Relaxed structures: P63/mmc MoSe2(0001) on I4/mmm Cs2HgO2(001)

12 cells of MoSe2(0001) on 6 of Cs2HgO2(001), with [11-20] along [2-10]; the film is strained by +3.5% and −3.3% in the plane and +0.4% along its normal. The learned potential PET-MAD placed the film on the substrate, for up to three pairs of terminations. DFT then relaxed up to 6 Å on each side of the interface, with the rest of the substrate held and the rest of the film rigid, and the same atoms of each slab alone.

The interface (36 Cs, 18 Hg, 48 Mo, 36 O and 96 Se atoms), relaxed in r2SCAN+rVV10:
234
Lattice="4.3577 8.7154 0 -8.7154 8.7154 0 0 0 60.48" pbc="T T F"
Cs -2.174 2.185 7.078
Cs -6.531 6.543 7.078
Cs -2.173 6.543 7.078
Cs 2.184 6.543 7.078
Cs -6.531 10.9 7.078
Cs -2.174 10.9 7.078
O -4.349 4.367 7.636
O 0.009 4.367 7.636
O -8.707 8.725 7.636
O -4.349 8.725 7.636
O 0.009 8.725 7.636
O -4.349 13.082 7.636
Hg -4.354 4.362 9.601
Hg 0.004 4.362 9.601
Hg -8.711 8.72 9.601
Hg -4.354 8.72 9.601
Hg 0.004 8.72 9.601
Hg -4.354 13.078 9.601
O 0 0 11.569
O -4.358 4.358 11.569
O 0 4.358 11.569
O -4.358 8.715 11.569
O 0 8.715 11.569
O -4.358 13.073 11.569
Cs -2.179 2.179 11.982
Cs -6.536 6.537 11.982
Cs -2.179 6.536 11.982
Cs 2.179 6.536 11.982
Cs -6.536 10.894 11.982
Cs -2.179 10.894 11.982
Cs 0 0 14.478
Cs -4.358 4.358 14.478
Cs 0 4.358 14.478
Cs -4.358 8.715 14.478
Cs 0 8.715 14.478
Cs -4.358 13.073 14.478
O -2.179 2.179 14.892
O -6.536 6.537 14.892
O -2.179 6.536 14.892
O 2.179 6.536 14.892
O -6.536 10.894 14.892
O -2.179 10.894 14.892
Hg -2.179 2.179 16.875
Hg -6.537 6.537 16.875
Hg -2.179 6.536 16.875
Hg 2.179 6.536 16.875
Hg -6.536 10.894 16.875
Hg -2.179 10.894 16.875
O -2.179 2.179 18.859
O -6.537 6.537 18.859
O -2.179 6.536 18.859
O 2.179 6.536 18.859
O -6.536 10.894 18.859
O -2.179 10.894 18.859
Cs 0 0 19.272
Cs -4.358 4.358 19.272
Cs 0 4.358 19.272
Cs -4.358 8.715 19.272
Cs 0 8.715 19.272
Cs -4.358 13.073 19.272
Cs -2.179 2.179 21.768
Cs -6.537 6.537 21.768
Cs -2.179 6.536 21.768
Cs 2.179 6.536 21.768
Cs -6.536 10.894 21.768
Cs -2.179 10.894 21.768
O -4.353 4.362 22.171
O 0 4.362 22.17
O -8.714 8.715 22.171
O -4.359 8.717 22.169
O 0.004 8.718 22.167
O -4.359 13.077 22.165
Hg -4.347 4.367 24.14
Hg -0.007 4.367 24.139
Hg -4.369 8.708 24.138
Hg 0.011 8.711 24.135
Hg -4.363 13.075 24.134
Hg -4.359 17.419 24.14
O -4.347 4.367 26.097
O -0.012 4.368 26.096
O -4.375 8.704 26.094
O 0.012 8.708 26.092
O -4.364 13.069 26.09
O -4.361 17.413 26.097
Cs -6.575 10.883 26.645
Cs -2.176 10.891 26.587
Cs -2.163 2.183 26.679
Cs 2.181 6.523 26.695
Cs -2.183 6.564 26.698
Cs -2.185 15.227 26.711
Se -0.201 2.225 30.235
Se -2.02 5.124 30.242
Se 1.248 5.128 30.235
Se -7.102 8.044 30.24
Se -3.834 8.037 30.234
Se -0.568 8.036 30.233
Se 2.702 8.043 30.238
Se 0.877 10.94 30.247
Se -4.197 13.847 30.231
Se -0.928 13.844 30.237
Se -5.642 10.943 30.253
Se -2.385 10.943 30.262
Mo -0.059 0.304 31.892
Mo -1.874 3.202 31.893
Mo 1.393 3.207 31.893
Mo -3.692 6.112 31.891
Mo -0.421 6.111 31.889
Mo 2.848 6.112 31.887
Mo -5.501 9.015 31.896
Mo -2.237 9.01 31.896
Mo 1.027 9.013 31.892
Mo -4.054 11.93 31.901
Mo -0.784 11.925 31.901
Mo -2.602 14.829 31.89
Se -0.203 2.226 33.549
Se -2.019 5.129 33.545
Se 1.25 5.133 33.544
Se -7.104 8.037 33.547
Se -0.566 8.031 33.549
Se 2.701 8.036 33.545
Se -4.199 13.855 33.549
Se -0.932 13.852 33.55
Se -3.834 8.033 33.551
Se -5.652 10.943 33.552
Se -2.383 10.94 33.554
Se 0.887 10.938 33.551
Se -0.024 0.316 36.719
Se -1.839 3.221 36.719
Se 1.429 3.221 36.719
Se -3.655 6.126 36.719
Se -0.387 6.126 36.719
Se 2.882 6.126 36.719
Se -5.471 9.031 36.719
Se -2.202 9.031 36.719
Se 1.066 9.031 36.719
Se -4.018 11.937 36.719
Se -0.75 11.937 36.719
Se -2.566 14.842 36.719
Mo -0.166 2.242 38.379
Mo -1.982 5.147 38.379
Mo 1.286 5.147 38.379
Mo -7.066 8.052 38.379
Mo -3.798 8.052 38.379
Mo -0.529 8.052 38.379
Mo 2.739 8.052 38.379
Mo -5.613 10.957 38.379
Mo -2.345 10.957 38.379
Mo 0.923 10.957 38.379
Mo -4.161 13.862 38.379
Mo -0.892 13.862 38.379
Se -0.025 0.317 40.039
Se -1.84 3.222 40.039
Se 1.428 3.222 40.039
Se -3.656 6.127 40.039
Se -0.388 6.127 40.039
Se 2.88 6.127 40.039
Se -5.472 9.032 40.039
Se -2.204 9.032 40.039
Se 1.065 9.032 40.039
Se -4.019 11.937 40.039
Se -0.751 11.937 40.039
Se -2.567 14.842 40.039
Se -0.158 2.25 43.306
Se -1.974 5.155 43.306
Se 1.294 5.155 43.306
Se -7.058 8.061 43.306
Se -3.79 8.061 43.306
Se -0.521 8.061 43.306
Se 2.747 8.061 43.306
Se -5.605 10.966 43.306
Se -2.337 10.966 43.306
Se 0.931 10.966 43.306
Se -4.153 13.871 43.306
Se -0.885 13.871 43.306
Mo -0.015 0.325 44.964
Mo -1.831 3.231 44.964
Mo 1.437 3.23 44.964
Mo -3.646 6.136 44.964
Mo -0.378 6.136 44.964
Mo 2.89 6.136 44.964
Mo -5.462 9.041 44.964
Mo -2.194 9.041 44.964
Mo 1.074 9.041 44.964
Mo -4.01 11.946 44.964
Mo -0.741 11.946 44.964
Mo -2.557 14.851 44.964
Se -0.157 2.25 46.622
Se -1.973 5.155 46.622
Se 1.296 5.155 46.622
Se -7.057 8.06 46.622
Se -3.788 8.06 46.622
Se -0.52 8.06 46.622
Se 2.748 8.06 46.622
Se -5.604 10.965 46.622
Se -2.336 10.965 46.622
Se 0.932 10.965 46.622
Se -4.152 13.87 46.622
Se -0.883 13.87 46.622
Se -0.025 0.318 49.948
Se -1.841 3.224 49.948
Se 1.428 3.224 49.948
Se -3.656 6.129 49.948
Se -0.388 6.129 49.948
Se 2.88 6.129 49.948
Se -5.472 9.034 49.948
Se -2.204 9.034 49.948
Se 1.064 9.034 49.948
Se -4.019 11.939 49.948
Se -0.751 11.939 49.948
Se -2.567 14.844 49.948
Mo -0.169 2.243 51.597
Mo -1.985 5.148 51.597
Mo 1.284 5.148 51.597
Mo -7.069 8.053 51.597
Mo -3.801 8.053 51.597
Mo -0.532 8.053 51.597
Mo 2.736 8.053 51.597
Mo -5.616 10.959 51.597
Mo -2.348 10.959 51.597
Mo 0.92 10.959 51.597
Mo -4.164 13.864 51.597
Mo -0.895 13.864 51.597
Se -0.025 0.319 53.25
Se -1.841 3.224 53.25
Se 1.427 3.224 53.25
Se -3.656 6.129 53.25
Se -0.388 6.129 53.25
Se 2.88 6.129 53.25
Se -5.472 9.034 53.25
Se -2.204 9.034 53.25
Se 1.064 9.034 53.25
Se -4.02 11.939 53.25
Se -0.751 11.939 53.25
Se -2.567 14.844 53.25

The strained slab of P63/mmc MoSe2(0001) alone (48 Mo and 96 Se atoms), relaxed in r2SCAN+rVV10:
144
Lattice="4.3577 8.7154 0 -8.7154 8.7154 0 0 0 38.4" pbc="T T F"
Se -0.204 2.221 7.645
Se -2.02 5.127 7.645
Se 1.248 5.127 7.645
Se -7.104 8.032 7.645
Se -3.836 8.031 7.645
Se -0.568 8.032 7.645
Se 2.701 8.032 7.645
Se -5.651 10.937 7.645
Se -2.383 10.937 7.645
Se 0.885 10.937 7.645
Se -4.199 13.842 7.645
Se -0.931 13.842 7.645
Mo -0.06 0.296 9.299
Mo -1.876 3.202 9.299
Mo 1.392 3.202 9.299
Mo -3.692 6.107 9.299
Mo -0.423 6.107 9.299
Mo 2.845 6.107 9.299
Mo -5.507 9.012 9.299
Mo -2.239 9.012 9.299
Mo 1.029 9.012 9.299
Mo -4.055 11.917 9.299
Mo -0.787 11.917 9.299
Mo -2.602 14.822 9.299
Se -0.205 2.221 10.954
Se -2.02 5.126 10.954
Se 1.248 5.126 10.954
Se -7.104 8.031 10.954
Se -3.836 8.031 10.954
Se -0.568 8.031 10.954
Se 2.7 8.031 10.954
Se -5.652 10.937 10.954
Se -2.384 10.937 10.954
Se 0.885 10.937 10.954
Se -4.199 13.842 10.954
Se -0.931 13.842 10.954
Se -0.07 0.285 14.247
Se -1.885 3.19 14.247
Se 1.383 3.19 14.247
Se -3.701 6.096 14.247
Se -0.433 6.096 14.247
Se 2.836 6.096 14.247
Se -5.517 9.001 14.247
Se -2.248 9.001 14.247
Se 1.02 9.001 14.247
Se -4.064 11.906 14.247
Se -0.796 11.906 14.247
Se -2.612 14.811 14.247
Mo -0.212 2.211 15.907
Mo -2.028 5.116 15.907
Mo 1.24 5.116 15.907
Mo -7.112 8.021 15.907
Mo -3.844 8.021 15.907
Mo -0.575 8.021 15.907
Mo 2.693 8.021 15.907
Mo -5.66 10.926 15.907
Mo -2.391 10.926 15.907
Mo 0.877 10.926 15.907
Mo -4.207 13.831 15.907
Mo -0.939 13.831 15.907
Se -0.071 0.286 17.566
Se -1.887 3.191 17.566
Se 1.382 3.191 17.566
Se -3.702 6.096 17.566
Se -0.434 6.096 17.566
Se 2.834 6.096 17.566
Se -5.518 9.001 17.566
Se -2.25 9.001 17.566
Se 1.019 9.001 17.566
Se -4.065 11.906 17.566
Se -0.797 11.906 17.566
Se -2.613 14.811 17.566
Se -0.204 2.22 20.834
Se -2.02 5.125 20.834
Se 1.248 5.125 20.834
Se -7.104 8.03 20.834
Se -3.836 8.03 20.834
Se -0.567 8.03 20.834
Se 2.701 8.03 20.834
Se -5.651 10.935 20.834
Se -2.383 10.935 20.834
Se 0.885 10.935 20.834
Se -4.199 13.84 20.834
Se -0.931 13.84 20.834
Mo -0.061 0.295 22.492
Mo -1.877 3.2 22.492
Mo 1.391 3.2 22.492
Mo -3.692 6.105 22.492
Mo -0.424 6.105 22.492
Mo 2.844 6.105 22.492
Mo -5.508 9.01 22.492
Mo -2.24 9.01 22.492
Mo 1.028 9.01 22.492
Mo -4.056 11.915 22.492
Mo -0.787 11.915 22.492
Mo -2.603 14.82 22.492
Se -0.203 2.219 24.15
Se -2.019 5.124 24.15
Se 1.249 5.124 24.15
Se -7.103 8.029 24.15
Se -3.834 8.029 24.15
Se -0.566 8.029 24.15
Se 2.702 8.029 24.15
Se -5.65 10.934 24.15
Se -2.382 10.934 24.15
Se 0.886 10.934 24.15
Se -4.198 13.839 24.15
Se -0.929 13.839 24.15
Se -0.071 0.288 27.476
Se -1.887 3.193 27.476
Se 1.382 3.193 27.476
Se -3.702 6.098 27.476
Se -0.434 6.098 27.476
Se 2.834 6.098 27.476
Se -5.518 9.003 27.476
Se -2.25 9.003 27.476
Se 1.018 9.003 27.476
Se -4.065 11.908 27.476
Se -0.797 11.908 27.476
Se -2.613 14.813 27.476
Mo -0.215 2.212 29.125
Mo -2.031 5.118 29.125
Mo 1.237 5.118 29.125
Mo -7.115 8.023 29.125
Mo -3.847 8.023 29.125
Mo -0.578 8.023 29.125
Mo 2.69 8.023 29.125
Mo -5.662 10.928 29.125
Mo -2.394 10.928 29.125
Mo 0.874 10.928 29.125
Mo -4.21 13.833 29.125
Mo -0.941 13.833 29.125
Se -0.071 0.288 30.778
Se -1.887 3.193 30.778
Se 1.381 3.193 30.778
Se -3.702 6.098 30.778
Se -0.434 6.098 30.778
Se 2.834 6.098 30.778
Se -5.518 9.003 30.778
Se -2.25 9.003 30.778
Se 1.018 9.003 30.778
Se -4.066 11.908 30.778
Se -0.797 11.908 30.778
Se -2.613 14.813 30.778
